Relaxed point defects in BaSr3Ti4O12 (I4mm)

Each is one defect in a periodic cell, named by the atoms that it adds and removes. Nearby atoms may have rearranged, and its site needn't be the most stable one. Unless it was free, the lattice is the bulk crystal's, which may come from another functional.

Pb in place of one Ti atom (Ba4O48PbSr12Ti15), loosely relaxed in r2SCAN:
80
Lattice="-7.8444 7.8444 0 7.8444 7.8444 0 0 7.8444 -7.9272" pbc="T T T"
Ba 0.023 7.857 -7.909
Sr 0.033 11.775 -7.906
Sr 3.937 11.768 -7.901
O -2.01 13.742 -7.855
O 5.846 13.732 -7.854
O 2 13.828 -7.865
Sr -3.894 15.694 -7.923
Ba 0.001 15.69 -7.893
Sr 4.012 15.657 -7.891
O -5.748 17.575 -7.88
O 5.733 17.651 -7.856
Sr -0.001 19.687 -7.855
Sr -3.874 11.814 -7.84
O -5.849 13.848 -7.839
O 2.183 17.495 -7.766
O -2.141 17.639 -7.835
Ti -1.929 9.816 -5.97
O -0.028 9.85 -6.034
O 1.961 11.793 -6.036
Ti -5.843 13.726 -5.95
Ti -1.928 13.74 -5.952
Ti 2 13.725 -5.965
Ti -1.924 17.66 -5.966
O -0.01 17.699 -5.998
O 1.954 19.613 -6
O -0.016 5.865 -5.883
O -1.972 7.848 -5.852
Ti 2.005 9.796 -5.945
O -1.97 11.777 -5.909
O 5.869 11.778 -5.914
O -0.013 13.705 -5.892
Ti 5.909 13.729 -5.944
O -3.926 13.763 -5.884
O 3.914 13.777 -5.881
Ti 2.011 17.631 -5.875
O 1.94 7.852 -5.767
O 3.905 9.765 -5.776
O -1.966 15.692 -5.839
O -3.921 9.764 -5.74
O 1.926 15.687 -5.729
Sr -0.015 7.807 -4.014
O 1.729 9.974 -4.03
Sr -7.827 11.768 -3.97
Sr -0.036 11.812 -4.015
Sr -3.858 15.638 -3.984
Sr 0.014 15.686 -3.952
O -1.934 5.89 -3.899
Sr -3.892 7.83 -3.945
O -1.819 9.822 -3.889
O -6.022 9.898 -3.891
Ba -3.914 11.767 -3.931
Ba 3.94 11.772 -3.945
O -5.933 13.612 -3.912
O 1.911 13.648 -3.891
O -1.935 13.741 -3.9
O -1.79 17.677 -3.903
O 1.727 7.74 -2.127
O 4.028 9.566 -2.113
Ti -1.917 5.865 -1.985
Ti 2.001 5.862 -2.001
O -1.858 7.863 -1.96
O -3.934 9.683 -2.023
Ti -5.873 9.815 -1.957
Ti -1.974 9.795 -2.007
Ti 5.935 9.797 -2.006
Ti -1.912 13.715 -1.986
Ti 2.004 13.771 -1.998
O -1.823 15.687 -1.951
O 1.848 15.713 -2.037
O -0.032 5.701 -1.903
O 3.902 6.045 -1.941
O -3.922 6.071 -1.947
Pb 1.959 9.814 -1.946
O -2.12 11.799 -1.875
O 5.744 11.771 -1.869
O -0.007 13.591 -1.916
O 0.01 2.115 -1.819
O 2.064 3.919 -1.804
O -0.118 10.054 -1.708
O 2.146 11.889 -1.704

Pb in place of one Ti atom (Ba4O48PbSr12Ti15, charge +2), loosely relaxed in r2SCAN:
80
Lattice="-7.8444 7.8444 0 7.8444 7.8444 0 0 7.8444 -7.9272" pbc="T T T"
Ba 0.001 7.832 -7.905
O -1.845 9.839 -7.875
O 1.848 9.932 -7.922
Sr -0.008 11.82 -7.915
Sr 3.934 11.779 -7.915
O 1.958 13.598 -7.864
O -1.956 13.735 -7.874
Sr -3.911 15.692 -7.923
Ba 0.019 15.679 -7.914
O -1.848 17.698 -7.905
Sr -0.018 19.673 -7.904
O -1.962 21.518 -7.881
O 1.945 21.456 -7.889
Sr -3.828 12.003 -7.784
Sr 3.962 15.481 -7.839
O 2.007 17.834 -7.821
O -3.867 17.677 -6.152
O -3.893 9.804 -5.958
Ti -2.012 9.807 -5.997
Ti 1.911 9.81 -5.999
Ti -5.888 13.729 -5.977
Ti 1.963 13.712 -5.964
Ti 5.895 13.704 -5.961
Ti -1.934 13.758 -5.959
O -5.844 15.681 -6.045
O 2.025 15.688 -5.97
Ti -2.008 17.662 -6.027
O 0.007 5.879 -5.888
O -1.971 7.827 -5.888
O -1.908 11.785 -5.911
O 0.01 13.736 -5.877
O 3.941 13.695 -5.923
O -3.898 13.775 -5.922
O -1.933 15.709 -5.891
O 0.083 17.659 -5.875
O -1.878 19.607 -5.892
O -5.882 11.785 -5.798
O 1.915 11.757 -5.827
Ti 1.97 17.643 -5.762
O 0.04 9.787 -5.745
O 2.369 9.595 -4.12
Sr -3.833 15.568 -4.057
Sr 0.009 3.962 -3.994
Sr -0.085 7.77 -4.047
Ba -3.907 11.789 -3.955
Ba 3.956 11.817 -4.001
Sr -0.086 11.862 -4.025
Sr 0.016 15.67 -4.005
Sr 3.944 15.654 -3.985
O -1.942 5.894 -3.913
O 1.932 5.988 -3.916
O -5.79 9.687 -3.898
O -2.076 9.769 -3.915
O 5.746 9.769 -3.875
O -1.945 13.778 -3.918
O 1.955 13.872 -3.925
Pb 1.888 9.785 -2.159
O -0.13 9.573 -2.124
O 1.701 11.845 -2.109
O 0.004 17.56 -2.095
O 1.832 3.894 -2.036
Ti 1.992 5.848 -2.028
Ti -1.945 5.912 -1.996
O -0.041 5.877 -1.962
Ti -1.998 9.811 -2.04
Ti 6.068 9.794 -2.006
O -1.833 11.773 -1.965
Ti -1.938 13.732 -1.995
Ti 1.99 13.789 -2.018
O -0.051 13.9 -1.989
O -2.142 7.814 -1.944
O -5.782 7.87 -1.859
O 5.598 7.913 -1.896
Ti -5.814 9.822 -1.923
O 5.804 11.7 -1.894
O -3.932 13.587 -1.911
O 3.88 13.651 -1.911
O 2.127 7.745 -1.825
O -3.937 9.905 -1.809
O 3.353 9.878 -0.63

Pb in place of one Ti atom (Ba4O48PbSr12Ti15, charge -2), loosely relaxed in r2SCAN:
80
Lattice="-7.8444 7.8444 0 7.8444 7.8444 0 0 7.8444 -7.9272" pbc="T T T"
O -1.903 13.706 -7.874
O 5.926 13.719 -7.867
Ba -7.823 15.653 -7.912
Sr -3.904 15.659 -7.918
Ba 0.015 15.657 -7.883
O 5.825 17.607 -7.859
Sr -3.9 19.574 -7.925
O 1.885 21.406 -7.857
Sr -3.884 11.793 -7.815
O 1.848 13.429 -7.816
Sr 4.033 15.639 -7.807
O -2.128 17.635 -7.825
O 1.986 17.957 -7.701
O -0.066 9.897 -6.123
O -5.868 15.664 -6.089
Ti -1.907 9.791 -5.99
Ti 1.989 9.758 -5.968
Ti -5.874 13.687 -5.959
Ti -1.925 13.704 -5.955
Ti 1.974 13.655 -5.974
Ti 5.906 13.69 -5.954
O -3.926 13.763 -5.978
O 3.919 13.758 -5.999
O 1.955 15.682 -6.017
Ti -1.944 17.629 -5.955
O -1.952 7.829 -5.854
O -2.005 11.772 -5.923
O 5.852 11.764 -5.916
O -1.968 15.669 -5.862
Ti 2.007 17.605 -5.91
O -0.04 17.679 -5.901
O -0.021 5.848 -5.796
O -3.926 9.736 -5.835
O 3.899 9.737 -5.791
O 1.977 11.769 -5.764
O -0.018 13.688 -5.774
O -5.9 11.809 -5.693
O 1.505 9.643 -4.228
Sr -3.851 15.604 -4.052
Sr -3.914 7.838 -3.96
Sr -0.079 7.763 -4.022
Sr -0.03 11.726 -3.997
Sr 0.032 15.675 -3.983
Sr 0.015 19.545 -3.964
O 2.038 6.109 -3.901
O -1.865 9.795 -3.922
Ba -3.907 11.747 -3.932
Ba 3.937 11.785 -3.943
O -2.045 13.749 -3.926
O 5.799 13.749 -3.924
O 2.056 13.925 -3.919
O 1.899 17.507 -3.909
O -1.907 17.623 -3.917
O 1.771 3.894 -2.08
O -0.002 6.096 -2.068
O 1.595 11.967 -2.106
O -0.065 13.98 -2.056
O -1.616 3.996 -1.965
Ti -1.901 5.825 -1.993
Ti 1.999 5.846 -1.994
O -2.168 7.843 -1.962
O 5.601 7.858 -1.956
Ti -1.974 9.744 -2.013
Pb 2.07 9.714 -2.04
Ti 5.914 9.747 -2.004
Ti -5.871 9.789 -1.96
Ti -1.939 13.685 -2
Ti 1.995 13.734 -2.01
O -3.936 9.944 -1.949
O -1.817 11.797 -1.925
O 0.025 17.514 -1.912
O -5.71 7.863 -1.817
O 4.223 10.321 -1.81
O -3.915 13.49 -1.849
O 3.919 13.566 -1.821
O -0.182 9.724 -1.728
O 2.218 7.555 -1.46
O 2.008 2.116 -0.003
Sr 0.029 3.847 -0.031
Sr 0.008 11.713 -0.025

Pb in place of one Ti atom (Ba4O48PbSr12Ti15, charge -1, atomic moments summing to 1 μB), loosely relaxed in r2SCAN:
80
Lattice="-7.8444 7.8444 0 7.8444 7.8444 0 0 7.8444 -7.9272" pbc="T T T"
Ba 0.019 7.857 -7.919
Sr 0.04 11.771 -7.911
Sr 3.937 11.767 -7.912
O -2.021 13.744 -7.866
O 5.84 13.727 -7.861
O 2.011 13.86 -7.873
Ba -0.001 15.692 -7.903
Sr 4.022 15.663 -7.903
O -5.75 17.556 -7.9
O 5.711 17.652 -7.859
Sr 0.016 19.698 -7.854
Sr -3.866 11.807 -7.82
O -5.843 13.905 -7.828
O -2.179 17.633 -7.826
O 2.19 17.444 -7.719
O -0.049 9.849 -6.096
O 1.981 11.803 -6.094
Ti -1.923 9.816 -5.979
Ti -5.846 13.73 -5.951
Ti -1.932 13.743 -5.963
Ti 1.997 13.723 -5.968
Ti -1.93 17.662 -5.972
O -0.017 17.7 -6.017
O 1.956 19.618 -6.033
O -0.019 5.865 -5.89
O -1.976 7.843 -5.857
Ti 2.012 9.793 -5.947
O -1.972 11.78 -5.914
O 5.86 11.777 -5.918
O -0.013 13.697 -5.91
Ti 5.901 13.728 -5.949
O -3.923 13.762 -5.887
O 3.917 13.775 -5.875
Ti 2.014 17.628 -5.88
O -1.964 15.688 -5.841
O 1.944 7.853 -5.745
O -3.918 9.765 -5.721
O 3.908 9.758 -5.747
O 1.923 15.675 -5.69
O 1.622 10.02 -4.121
Sr -0.022 7.814 -4.037
Sr -7.826 11.769 -3.972
Sr -0.067 11.829 -4.021
Sr -3.849 15.616 -3.994
Sr 0.016 15.697 -3.956
O -1.93 5.878 -3.91
Sr -3.896 7.834 -3.947
O -1.794 9.823 -3.9
O -6.047 9.92 -3.891
Ba -3.922 11.761 -3.933
Ba 3.926 11.767 -3.945
O -5.932 13.58 -3.929
O 1.9 13.601 -3.902
O -1.934 13.736 -3.915
O -1.772 17.684 -3.913
O 1.656 7.685 -2.167
O 4.093 9.451 -2.099
O 1.828 15.716 -2.066
Ti -1.921 5.873 -1.991
Ti 1.999 5.869 -2.003
O -3.915 6.104 -1.975
O 3.905 6.075 -1.956
O -1.835 7.855 -1.976
O -3.939 9.661 -2.033
Ti -5.873 9.817 -1.958
Ti -1.969 9.804 -2.014
Pb 1.968 9.825 -1.98
Ti 5.931 9.812 -2.017
Ti -1.91 13.726 -1.989
Ti 1.998 13.768 -2.004
O -1.761 15.66 -1.971
O -0.047 5.654 -1.903
O -2.153 11.804 -1.893
O 5.7 11.765 -1.876
O -0.007 13.553 -1.921
O 0.014 2.126 -1.796
O 2.082 3.914 -1.795
O -0.176 10.073 -1.638
O 2.178 11.955 -1.612
Sr -3.896 7.851 -0.014

Pb in place of one Ti atom (Ba4O48PbSr12Ti15, charge +1, atomic moments summing to 0.8 μB), loosely relaxed in r2SCAN:
80
Lattice="-7.8444 7.8444 0 7.8444 7.8444 0 0 7.8444 -7.9272" pbc="T T T"
Sr -3.782 11.995 -7.869
O 1.953 13.546 -7.871
O -1.946 13.717 -7.896
O 5.892 13.703 -7.886
O 5.704 17.626 -7.924
O -1.834 17.687 -7.889
O 1.957 21.454 -7.909
Sr 4.012 15.508 -7.843
O 2.83 17.731 -7.723
O 1.365 17.811 -7.728
O -5.843 15.648 -6.1
O -3.918 17.66 -6.095
Ti -1.971 9.814 -5.985
O -0.014 9.823 -5.98
Ti 2.005 9.848 -6.041
O -1.944 11.767 -5.958
O -3.906 13.741 -5.961
Ti 1.998 13.743 -5.987
Ti 5.941 13.731 -5.96
Ti -5.842 13.758 -6.016
Ti -1.905 13.752 -5.974
O 1.98 15.683 -6.023
Ti -1.889 17.674 -6
O -1.926 7.809 -5.883
O -7.823 13.688 -5.898
O 0.001 13.714 -5.873
O 3.935 13.729 -5.948
O -1.988 15.683 -5.912
O -1.928 19.608 -5.912
O -5.863 11.739 -5.817
O 1.916 11.755 -5.83
Ti 2.039 17.669 -5.848
O -3.838 9.707 -5.644
O -0.06 17.63 -5.631
O 2.012 9.519 -4.169
Sr 0.011 7.851 -4.065
Sr -3.862 15.62 -4.13
Sr -3.857 7.844 -3.957
Sr -7.781 11.804 -4.008
Ba -3.868 11.778 -3.962
Sr -0.019 11.794 -4.04
Ba 3.954 11.832 -4.04
Sr 0.057 15.678 -4.011
O -1.94 5.876 -3.93
O 1.975 6.007 -3.927
O -1.872 9.799 -3.923
O -1.963 13.766 -3.939
O 1.976 13.886 -3.946
O 1.986 17.521 -3.913
O 5.636 9.755 -3.848
O 0.01 9.619 -2.104
Pb 2.156 9.814 -2.082
O -5.978 11.735 -2.069
O 1.696 11.903 -2.087
O -0.017 5.849 -1.989
Ti 2.034 5.839 -2.037
Ti -1.908 5.922 -2.029
O -2.061 7.811 -1.968
Ti -5.755 9.823 -1.988
Ti -1.835 9.836 -2.046
Ti 6.025 9.808 -2.015
O -1.806 11.762 -1.961
Ti -1.934 13.781 -2.033
Ti 2.015 13.804 -2.038
O -0.046 13.905 -2.003
O -0.04 17.598 -2.047
O -5.793 7.878 -1.872
O 5.612 7.872 -1.934
O -3.884 9.864 -1.9
O 5.788 11.704 -1.906
O -3.908 13.558 -1.896
O 3.901 13.682 -1.928
O 2.158 7.708 -1.734
Ba 0.018 0.029 -0.002
O 1.917 2.09 -0.049
Sr 0.04 3.941 -0.007
Ba 0.002 7.774 -0.015
Sr -3.861 7.89 -0.027
Sr -3.845 11.756 -0.009
Sr -0.043 11.941 -0.049
